Relaxed structures from a DFT study of Mn on Al's site at the 1/2⟨110⟩ edge dislocation in Al (Fm-3m)

They can include metastable forms and reference structures, such as a clean host or a free molecule. Learned potentials proposed many of the starting structures, and made any amorphous part.

The defect in the dipole's cell (Al743Mn, net moment 1.5 μB), relaxed in PBEsol with the first 502 atoms held:
744
Lattice="44.2214 0 0 0.0733 27.8419 2.4589 0 0 9.8355" pbc="T T T"
Al 5.705 1.381 0.748
Al 17.616 1.38 0.744
Al 8.663 1.494 0.717
Al 11.652 1.538 0.703
Al 14.649 1.497 0.713
Al 35.269 0.74 0.849
Al 29.39 0.795 0.841
Al 38.201 0.826 0.834
Al 26.454 0.918 0.82
Al 41.128 0.952 0.814
Al 23.516 1.069 0.798
Al 44.054 1.094 0.795
Al 2.763 1.239 0.775
Al 20.571 1.227 0.774
Al 29.549 7.71 0.784
Al 26.724 7.805 0.781
Al 23.913 7.932 0.781
Al 43.688 7.966 0.775
Al 2.254 8.104 0.787
Al 21.132 8.079 0.795
Al 18.395 8.247 0.841
Al 4.997 8.258 0.827
Al 32.329 0.727 0.852
Al 7.69 8.405 0.917
Al 15.707 8.394 0.939
Al 10.361 8.413 1.019
Al 13.035 8.398 1.031
Al 7.086 3.719 1.524
Al 16.238 3.718 1.517
Al 10.112 3.793 1.476
Al 13.195 3.79 1.47
Al 33.798 3.027 1.644
Al 27.994 3.139 1.628
Al 30.898 3.052 1.641
Al 36.697 3.073 1.636
Al 39.597 3.172 1.621
Al 25.085 3.265 1.61
Al 42.499 3.298 1.605
Al 1.188 3.435 1.587
Al 22.164 3.411 1.589
Al 4.118 3.578 1.564
Al 19.221 3.568 1.561
Al 25.406 10.202 1.598
Al 22.637 10.352 1.61
Al 3.505 10.539 1.625
Al 19.889 10.521 1.634
Al 22.864 17.443 1.628
Al 20.097 17.596 1.641
Al 6.101 17.719 1.649
Al 17.312 17.719 1.646
Al 8.904 17.8 1.65
Al 11.71 17.828 1.65
Al 14.514 17.8 1.649
Al 6.241 10.697 1.658
Al 17.155 10.689 1.668
Al 8.977 10.79 1.696
Al 11.7 10.8 1.716
Al 14.421 10.78 1.704
Al 11.655 6.036 2.095
Al 8.524 6.027 2.199
Al 14.783 6.018 2.173
Al 5.454 5.922 2.335
Al 17.883 5.912 2.322
Al 32.364 5.342 2.441
Al 29.497 5.393 2.436
Al 35.23 5.352 2.439
Al 38.097 5.42 2.431
Al 26.625 5.492 2.425
Al 40.967 5.527 2.42
Al 23.745 5.62 2.411
Al 43.842 5.652 2.407
Al 2.512 5.784 2.388
Al 20.845 5.761 2.386
Al 24.095 12.63 2.425
Al 21.346 12.799 2.448
Al 24.37 19.717 2.442
Al 1.468 26.739 2.443
Al 22.008 26.727 2.445
Al 4.394 26.88 2.424
Al 19.069 26.879 2.423
Al 7.321 27.003 2.404
Al 16.133 27.007 2.401
Al 4.802 12.976 2.467
Al 18.598 12.964 2.473
Al 7.563 13.094 2.491
Al 10.326 13.146 2.512
Al 13.083 13.143 2.515
Al 15.841 13.085 2.497
Al 21.592 19.866 2.459
Al 4.633 19.992 2.464
Al 18.784 19.995 2.46
Al 7.463 20.091 2.46
Al 10.297 20.148 2.455
Al 13.13 20.15 2.454
Al 15.961 20.096 2.456
Al 27.911 26.417 2.5
Al 24.955 26.569 2.469
Al 42.76 26.595 2.463
Al 22.045 1.147 3.245
Al 1.297 1.166 3.244
Al 4.233 1.311 3.221
Al 19.095 1.305 3.219
Al 7.181 1.444 3.191
Al 16.135 1.446 3.186
Al 10.153 1.526 3.166
Al 13.155 1.528 3.164
Al 28.135 7.753 3.241
Al 25.316 7.866 3.239
Al 0.865 8.034 3.237
Al 22.517 8.003 3.244
Al 33.799 0.723 3.311
Al 30.859 0.752 3.307
Al 36.736 0.776 3.302
Al 27.922 0.852 3.29
Al 39.665 0.886 3.283
Al 24.986 0.992 3.268
Al 42.591 1.023 3.263
Al 3.632 8.179 3.261
Al 19.757 8.16 3.271
Al 6.349 8.34 3.325
Al 17.047 8.333 3.343
Al 22.78 15.08 3.26
Al 20.027 15.244 3.281
Al 6.145 15.385 3.292
Al 17.263 15.379 3.293
Al 8.927 15.467 3.3
Al 11.709 15.494 3.305
Al 14.488 15.464 3.302
Al 26.151 21.96 3.344
Al 23.22 22.108 3.301
Al 3.112 22.243 3.283
Al 20.329 22.245 3.282
Al 5.983 22.359 3.272
Al 8.851 22.444 3.263
Al 14.583 22.448 3.261
Al 17.453 22.364 3.269
Al 11.717 22.477 3.258
Al 9.027 8.428 3.433
Al 11.697 8.394 3.499
Al 14.37 8.41 3.452
Al 11.652 3.796 3.923
Al 2.65 3.506 4.036
Al 20.697 3.488 4.035
Al 17.735 3.647 4
Al 5.596 3.651 4.005
Al 8.59 3.769 3.958
Al 14.726 3.768 3.95
Al 32.348 3.03 4.102
Al 35.247 3.042 4.1
Al 29.447 3.089 4.094
Al 38.147 3.118 4.088
Al 26.541 3.199 4.078
Al 41.047 3.233 4.072
Al 23.627 3.337 4.059
Al 43.952 3.366 4.055
Al 26.798 10.138 4.054
Al 24.019 10.274 4.062
Al 21.261 10.434 4.079
Al 2.13 10.458 4.072
Al 4.874 10.62 4.099
Al 18.521 10.609 4.109
Al 15.787 10.747 4.146
Al 7.609 10.757 4.136
Al 24.239 17.359 4.075
Al 21.483 17.522 4.095
Al 4.702 17.663 4.107
Al 18.706 17.662 4.103
Al 7.502 17.765 4.108
Al 10.307 17.821 4.109
Al 13.113 17.821 4.108
Al 15.914 17.766 4.107
Al 24.828 24.307 4.126
Al 1.567 24.467 4.101
Al 21.895 24.46 4.102
Al 4.472 24.598 4.084
Al 18.979 24.6 4.082
Al 7.372 24.71 4.068
Al 16.072 24.715 4.065
Al 10.271 24.779 4.057
Al 13.17 24.782 4.056
Al 10.341 10.801 4.169
Al 13.059 10.794 4.173
Al 10.096 6.039 4.586
Al 13.213 6.032 4.57
Al 6.968 5.985 4.738
Al 16.353 5.978 4.715
Al 19.376 5.836 4.822
Al 3.973 5.853 4.828
Al 11.724 27.094 4.846
Al 33.797 5.339 4.899
Al 28.062 5.438 4.89
Al 30.931 5.361 4.898
Al 36.663 5.38 4.894
Al 39.532 5.47 4.885
Al 25.187 5.554 4.878
Al 42.403 5.588 4.873
Al 1.063 5.718 4.858
Al 22.299 5.689 4.859
Al 25.473 12.552 4.875
Al 22.72 12.714 4.894
Al 3.424 12.899 4.914
Al 19.973 12.884 4.919
Al 6.181 13.042 4.938
Al 17.221 13.032 4.944
Al 22.986 19.793 4.912
Al 20.191 19.933 4.919
Al 6.047 20.046 4.921
Al 17.374 20.05 4.917
Al 8.88 20.126 4.916
Al 14.546 20.129 4.914
Al 11.713 20.156 4.913
Al 26.432 26.49 4.943
Al 23.481 26.648 4.915
Al 44.226 26.667 4.911
Al 2.931 26.811 4.892
Al 20.538 26.804 4.893
Al 5.857 26.946 4.872
Al 17.601 26.947 4.871
Al 8.787 27.05 4.854
Al 14.664 27.054 4.852
Al 8.945 13.128 4.961
Al 14.462 13.121 4.967
Al 11.705 13.151 4.976
Al 29.393 26.355 4.975
Al 8.663 1.494 5.635
Al 11.652 1.538 5.621
Al 14.649 1.497 5.631
Al 26.454 0.919 5.738
Al 41.128 0.952 5.732
Al 23.516 1.069 5.716
Al 44.054 1.094 5.713
Al 2.763 1.239 5.692
Al 20.571 1.227 5.692
Al 5.705 1.381 5.666
Al 17.616 1.38 5.662
Al 29.549 7.71 5.702
Al 26.724 7.805 5.698
Al 23.913 7.932 5.698
Al 43.688 7.966 5.693
Al 2.254 8.104 5.704
Al 21.132 8.079 5.712
Al 4.997 8.258 5.745
Al 24.154 14.994 5.707
Al 21.405 15.164 5.73
Al 4.758 15.325 5.746
Al 18.647 15.317 5.747
Al 21.772 22.178 5.749
Al 4.548 22.304 5.736
Al 18.89 22.308 5.734
Al 7.418 22.407 5.726
Al 16.018 22.412 5.723
Al 10.284 22.468 5.719
Al 13.15 22.47 5.718
Al 32.329 0.727 5.77
Al 35.269 0.74 5.767
Al 29.39 0.795 5.759
Al 38.201 0.826 5.752
Al 18.395 8.247 5.759
Al 7.69 8.405 5.835
Al 7.536 15.433 5.756
Al 15.876 15.428 5.757
Al 10.318 15.488 5.762
Al 13.099 15.486 5.763
Al 24.678 22.036 5.776
Al 10.361 8.413 5.937
Al 13.035 8.397 5.948
Al 15.707 8.394 5.856
Al 7.086 3.719 6.442
Al 16.238 3.718 6.435
Al 10.112 3.792 6.393
Al 13.195 3.789 6.388
Al 27.994 3.139 6.546
Al 39.597 3.172 6.539
Al 25.085 3.265 6.528
Al 42.499 3.298 6.522
Al 1.188 3.435 6.505
Al 22.164 3.411 6.507
Al 4.118 3.578 6.481
Al 19.221 3.568 6.479
Al 25.406 10.202 6.516
Al 22.637 10.352 6.528
Al 3.505 10.539 6.543
Al 22.864 17.443 6.545
Al 20.435 24.532 6.55
Al 5.922 24.658 6.534
Al 17.525 24.662 6.532
Al 8.822 24.752 6.52
Al 11.72 24.79 6.514
Al 14.621 24.756 6.518
Al 33.798 3.027 6.561
Al 30.898 3.052 6.558
Al 36.697 3.073 6.554
Al 19.889 10.521 6.552
Al 6.241 10.697 6.576
Al 17.155 10.689 6.586
Al 8.977 10.79 6.614
Al 11.7 10.8 6.634
Al 14.421 10.78 6.622
Al 20.097 17.596 6.559
Al 6.101 17.719 6.567
Al 17.312 17.719 6.564
Al 8.904 17.8 6.567
Al 11.71 17.828 6.567
Al 14.514 17.8 6.566
Al 26.307 24.227 6.601
Al 23.359 24.385 6.572
Al 3.02 24.534 6.551
Al 11.655 6.036 7.013
Al 8.525 6.027 7.116
Al 14.782 6.018 7.09
Al 17.883 5.912 7.24
Al 38.097 5.42 7.349
Al 26.625 5.492 7.343
Al 40.967 5.527 7.338
Al 23.745 5.62 7.328
Al 43.842 5.652 7.325
Al 2.512 5.784 7.306
Al 20.845 5.761 7.304
Al 5.454 5.922 7.253
Al 24.095 12.63 7.343
Al 4.394 26.88 7.342
Al 19.069 26.879 7.341
Al 7.321 27.003 7.321
Al 16.133 27.007 7.319
Al 10.255 27.081 7.307
Al 13.195 27.084 7.307
Al 32.364 5.342 7.358
Al 29.497 5.393 7.354
Al 35.23 5.352 7.356
Al 21.346 12.799 7.365
Al 4.802 12.976 7.385
Al 18.598 12.964 7.391
Al 7.563 13.094 7.408
Al 10.326 13.146 7.43
Al 13.083 13.143 7.433
Al 15.841 13.085 7.415
Al 24.37 19.717 7.36
Al 21.592 19.866 7.376
Al 4.633 19.992 7.382
Al 18.784 19.995 7.377
Al 7.463 20.091 7.377
Al 10.297 20.148 7.373
Al 13.13 20.15 7.372
Al 15.961 20.096 7.374
Al 27.911 26.417 7.418
Al 24.955 26.569 7.387
Al 42.76 26.595 7.38
Al 1.468 26.739 7.361
Al 22.008 26.727 7.363
Al 4.233 1.311 8.139
Al 19.095 1.305 8.136
Al 7.181 1.444 8.108
Al 16.135 1.446 8.104
Al 10.153 1.526 8.083
Al 13.154 1.528 8.081
Al 33.799 0.723 8.229
Al 30.859 0.752 8.224
Al 36.736 0.776 8.219
Al 27.922 0.852 8.207
Al 39.665 0.886 8.2
Al 24.986 0.992 8.185
Al 42.591 1.023 8.18
Al 22.045 1.147 8.163
Al 1.297 1.166 8.161
Al 28.135 7.753 8.158
Al 25.316 7.866 8.156
Al 0.865 8.034 8.155
Al 22.518 8.003 8.161
Al 3.632 8.179 8.178
Al 19.757 8.159 8.188
Al 6.349 8.34 8.242
Al 22.78 15.08 8.178
Al 20.027 15.244 8.198
Al 6.145 15.385 8.21
Al 17.263 15.379 8.211
Al 8.927 15.467 8.218
Al 11.709 15.494 8.223
Al 14.488 15.464 8.22
Al 23.22 22.108 8.219
Al 3.112 22.243 8.201
Al 20.329 22.245 8.2
Al 5.983 22.359 8.19
Al 8.851 22.444 8.18
Al 14.583 22.448 8.178
Al 17.453 22.364 8.187
Al 11.717 22.477 8.176
Al 17.047 8.334 8.26
Al 26.151 21.96 8.262
Al 9.026 8.428 8.35
Al 11.697 8.394 8.416
Al 14.37 8.41 8.369
Al 11.652 3.796 8.841
Al 17.735 3.647 8.917
Al 5.597 3.651 8.922
Al 8.59 3.769 8.875
Al 14.726 3.768 8.867
Al 32.348 3.03 9.02
Al 35.247 3.042 9.017
Al 29.447 3.089 9.011
Al 38.147 3.118 9.005
Al 26.541 3.199 8.996
Al 41.047 3.233 8.989
Al 23.627 3.337 8.976
Al 43.952 3.366 8.972
Al 2.649 3.506 8.953
Al 20.697 3.488 8.953
Al 26.798 10.138 8.971
Al 24.019 10.274 8.979
Al 21.261 10.434 8.996
Al 2.13 10.458 8.99
Al 4.874 10.62 9.017
Al 18.522 10.609 9.026
Al 24.239 17.359 8.993
Al 21.483 17.522 9.012
Al 4.702 17.663 9.024
Al 18.706 17.662 9.021
Al 7.502 17.765 9.025
Al 10.307 17.821 9.026
Al 13.113 17.821 9.025
Al 15.914 17.766 9.024
Al 24.828 24.307 9.044
Al 1.567 24.467 9.018
Al 21.895 24.46 9.019
Al 4.472 24.598 9.001
Al 18.979 24.6 8.999
Al 7.372 24.71 8.985
Al 16.072 24.715 8.983
Al 10.271 24.779 8.975
Al 13.17 24.782 8.974
Al 15.787 10.747 9.063
Al 7.609 10.757 9.053
Al 10.341 10.801 9.086
Al 13.059 10.794 9.09
Al 10.095 6.039 9.503
Al 13.213 6.032 9.488
Al 16.352 5.978 9.631
Al 19.376 5.836 9.739
Al 3.973 5.853 9.745
Al 6.968 5.985 9.654
Al 33.797 5.339 9.816
Al 28.062 5.438 9.807
Al 30.931 5.361 9.815
Al 36.663 5.38 9.811
Al 39.532 5.47 9.802
Al 25.187 5.554 9.795
Al 42.403 5.588 9.79
Al 1.063 5.718 9.775
Al 22.299 5.689 9.777
Al 25.473 12.552 9.792
Al 22.72 12.714 9.812
Al 3.424 12.899 9.832
Al 19.973 12.884 9.837
Al 22.986 19.793 9.829
Al 20.191 19.933 9.836
Al 6.047 20.046 9.838
Al 17.374 20.05 9.834
Al 8.88 20.126 9.833
Al 14.546 20.129 9.831
Al 11.713 20.156 9.83
Al 23.481 26.648 9.833
Al 44.226 26.667 9.828
Al 2.931 26.811 9.81
Al 20.538 26.804 9.81
Al 5.857 26.946 9.79
Al 17.601 26.948 9.788
Al 8.787 27.05 9.771
Al 11.724 27.094 9.764
Al 14.664 27.054 9.77
Al 6.181 13.042 9.855
Al 17.221 13.032 9.861
Al 8.945 13.128 9.878
Al 14.462 13.122 9.884
Al 11.705 13.151 9.893
Al 29.393 26.355 9.893
Al 26.432 26.49 9.86
Al 24.154 14.994 10.624
Al 21.405 15.164 10.648
Al 7.418 22.407 10.643
Al 16.018 22.412 10.64
Al 10.284 22.468 10.636
Al 13.15 22.47 10.635
Al 4.758 15.325 10.664
Al 18.647 15.317 10.664
Al 7.536 15.433 10.673
Al 15.876 15.428 10.674
Al 10.318 15.488 10.68
Al 13.099 15.486 10.681
Al 24.677 22.036 10.693
Al 21.772 22.178 10.667
Al 4.548 22.304 10.654
Al 18.89 22.308 10.651
Al 17.525 24.662 11.449
Al 8.822 24.751 11.437
Al 11.72 24.79 11.431
Al 14.621 24.756 11.435
Al 26.307 24.227 11.519
Al 23.359 24.385 11.489
Al 3.02 24.534 11.468
Al 20.435 24.532 11.468
Al 5.922 24.658 11.452
Al 10.255 27.081 12.225
Al 13.195 27.084 12.224
Al 32.384 7.667 0.787
Al 35.218 7.674 0.787
Al 38.045 7.738 0.783
Al 40.872 7.844 0.777
Al 31.099 17.025 1.537
Al 33.861 16.992 1.536
Al 30.995 10.008 1.592
Al 33.804 9.995 1.595
Al 28.195 10.083 1.593
Al 36.603 10.052 1.594
Al 39.398 10.122 1.597
Al 42.195 10.238 1.597
Al 0.749 10.383 1.605
Mn 36.499 17.02 1.573
Al 28.353 17.108 1.57
Al 39.158 17.135 1.588
Al 25.613 17.272 1.603
Al 41.956 17.303 1.625
Al 0.511 17.455 1.64
Al 3.301 17.599 1.646
Al 35.137 19.28 2.244
Al 32.474 19.405 2.198
Al 37.756 19.336 2.336
Al 29.795 19.408 2.283
Al 32.402 12.32 2.4
Al 29.627 12.375 2.402
Al 35.191 12.372 2.402
Al 37.964 12.442 2.412
Al 26.855 12.483 2.41
Al 40.747 12.51 2.422
Al 43.508 12.662 2.432
Al 2.045 12.821 2.446
Al 27.103 19.546 2.389
Al 40.454 19.575 2.418
Al 43.23 19.727 2.459
Al 1.81 19.865 2.466
Al 30.888 26.303 2.529
Al 33.893 26.268 2.531
Al 36.866 26.329 2.515
Al 39.816 26.447 2.485
Al 30.966 7.68 3.245
Al 33.798 7.66 3.247
Al 36.632 7.699 3.242
Al 39.463 7.784 3.238
Al 42.283 7.903 3.234
Al 33.773 14.641 3.204
Al 31.032 14.678 3.2
Al 28.281 14.77 3.214
Al 36.552 14.778 3.163
Al 39.335 14.781 3.244
Al 25.527 14.911 3.235
Al 42.075 14.939 3.26
Al 0.604 15.104 3.27
Al 3.37 15.256 3.282
Al 41.554 21.972 3.318
Al 0.236 22.111 3.296
Al 38.586 21.815 3.371
Al 35.506 21.719 3.516
Al 29.2 21.821 3.461
Al 32.36 21.771 3.587
Al 35.178 17.016 3.923
Al 35.203 10.003 4.049
Al 38.003 10.068 4.05
Al 32.456 16.995 3.986
Al 29.721 17.057 4.01
Al 37.844 17.073 3.965
Al 26.981 17.186 4.046
Al 29.593 10.039 4.053
Al 32.397 9.992 4.053
Al 40.801 10.174 4.056
Al 43.587 10.307 4.061
Al 40.582 17.208 4.061
Al 43.349 17.381 4.092
Al 1.906 17.529 4.102
Al 39.927 24.173 4.137
Al 42.873 24.324 4.117
Al 30.819 24.033 4.211
Al 33.923 23.996 4.224
Al 36.95 24.041 4.184
Al 27.796 24.148 4.162
Al 31.132 19.394 4.686
Al 33.801 19.39 4.663
Al 36.454 19.379 4.809
Al 28.452 19.462 4.8
Al 31.011 12.339 4.862
Al 33.795 12.318 4.864
Al 28.237 12.422 4.865
Al 36.578 12.366 4.857
Al 39.359 12.449 4.878
Al 42.13 12.582 4.888
Al 0.669 12.74 4.897
Al 39.112 19.481 4.852
Al 25.743 19.633 4.881
Al 41.842 19.646 4.897
Al 0.409 19.798 4.923
Al 3.219 19.93 4.924
Al 41.29 26.521 4.93
Al 32.39 26.271 4.99
Al 35.384 26.289 4.987
Al 38.343 26.383 4.956
Al 35.175 14.685 5.622
Al 37.934 14.751 5.646
Al 32.383 7.663 5.706
Al 35.217 7.675 5.704
Al 38.047 7.739 5.699
Al 40.874 7.841 5.695
Al 29.659 14.719 5.666
Al 32.413 14.661 5.659
Al 26.901 14.833 5.682
Al 40.696 14.863 5.713
Al 43.447 15.022 5.724
Al 1.988 15.179 5.734
Al 1.676 22.178 5.747
Al 27.655 21.884 5.848
Al 40.087 21.906 5.789
Al 43.013 22.042 5.761
Al 37.06 21.789 5.924
Al 30.789 21.783 5.999
Al 33.926 21.753 6.045
Al 33.801 17.003 6.446
Al 30.996 10.01 6.513
Al 33.801 9.989 6.514
Al 36.604 10.033 6.51
Al 28.196 10.085 6.513
Al 39.402 10.114 6.515
Al 42.194 10.24 6.518
Al 0.749 10.383 6.525
Al 31.082 17.029 6.458
Al 36.516 17.027 6.477
Al 28.345 17.109 6.488
Al 39.236 17.142 6.522
Al 25.611 17.273 6.521
Al 41.977 17.302 6.542
Al 0.521 17.455 6.557
Al 3.302 17.598 6.564
Al 29.3 24.078 6.644
Al 38.45 24.115 6.616
Al 41.409 24.256 6.582
Al 0.113 24.396 6.565
Al 32.365 24.011 6.684
Al 35.442 24.008 6.674
Al 32.452 19.422 7.116
Al 35.117 19.35 7.203
Al 29.785 19.412 7.204
Al 32.408 12.329 7.319
Al 35.187 12.336 7.319
Al 29.627 12.381 7.322
Al 37.967 12.4 7.327
Al 26.855 12.482 7.328
Al 40.74 12.521 7.341
Al 37.784 19.414 7.319
Al 27.1 19.546 7.308
Al 40.488 19.589 7.341
Al 43.507 12.667 7.351
Al 2.045 12.821 7.364
Al 43.24 19.73 7.375
Al 1.815 19.865 7.385
Al 30.886 26.304 7.443
Al 36.866 26.328 7.433
Al 39.82 26.453 7.401
Al 33.888 26.27 7.45
Al 31.056 14.694 8.122
Al 33.816 14.671 8.124
Al 36.555 14.69 8.091
Al 28.285 14.769 8.131
Al 30.966 7.681 8.163
Al 33.8 7.665 8.165
Al 36.632 7.701 8.161
Al 39.461 7.789 8.157
Al 42.282 7.903 8.153
Al 39.293 14.805 8.165
Al 25.529 14.91 8.154
Al 42.053 14.953 8.181
Al 0.601 15.102 8.188
Al 3.369 15.255 8.201
Al 41.565 21.987 8.229
Al 0.239 22.114 8.213
Al 38.61 21.858 8.291
Al 29.199 21.824 8.378
Al 35.499 21.747 8.464
Al 32.354 21.778 8.517
Al 32.462 17.031 8.915
Al 29.722 17.056 8.931
Al 29.596 10.042 8.971
Al 32.4 9.998 8.973
Al 35.206 10.009 8.973
Al 37.999 10.074 8.974
Al 40.797 10.181 8.976
Al 43.584 10.311 8.979
Al 35.181 16.995 8.993
Al 37.847 17.065 9.032
Al 26.981 17.183 8.964
Al 40.583 17.239 8.998
Al 43.348 17.379 9.011
Al 1.906 17.528 9.021
Al 42.877 24.329 9.033
Al 30.819 24.036 9.127
Al 33.914 24.003 9.146
Al 36.955 24.045 9.105
Al 27.796 24.15 9.079
Al 39.939 24.19 9.06
Al 31.113 19.412 9.609
Al 33.774 19.433 9.573
Al 36.454 19.283 9.738
Al 28.445 19.461 9.72
Al 31.019 12.348 9.776
Al 33.801 12.33 9.78
Al 28.24 12.425 9.782
Al 36.577 12.405 9.792
Al 39.348 12.465 9.799
Al 42.122 12.592 9.802
Al 0.666 12.742 9.815
Al 39.136 19.539 9.771
Al 25.741 19.632 9.799
Al 41.857 19.665 9.821
Al 0.41 19.796 9.842
Al 3.221 19.93 9.843
Al 32.384 26.275 9.909
Al 35.383 26.291 9.906
Al 38.345 26.386 9.877
Al 41.294 26.524 9.851
Al 29.668 14.721 10.579
Al 32.441 14.673 10.576
Al 35.207 14.745 10.602
Al 26.905 14.833 10.601
Al 37.899 14.817 10.624
Al 40.67 14.874 10.63
Al 43.44 15.024 10.639
Al 1.985 15.179 10.654
Al 40.104 21.926 10.718
Al 43.014 22.049 10.679
Al 1.675 22.177 10.666
Al 37.079 21.733 10.814
Al 27.654 21.886 10.765
Al 30.776 21.792 10.922
Al 33.933 21.754 10.979
Al 38.44 24.098 11.538
Al 41.412 24.258 11.508
Al 0.113 24.397 11.486
Al 32.366 24.01 11.603
Al 35.459 23.994 11.583
Al 29.3 24.081 11.562
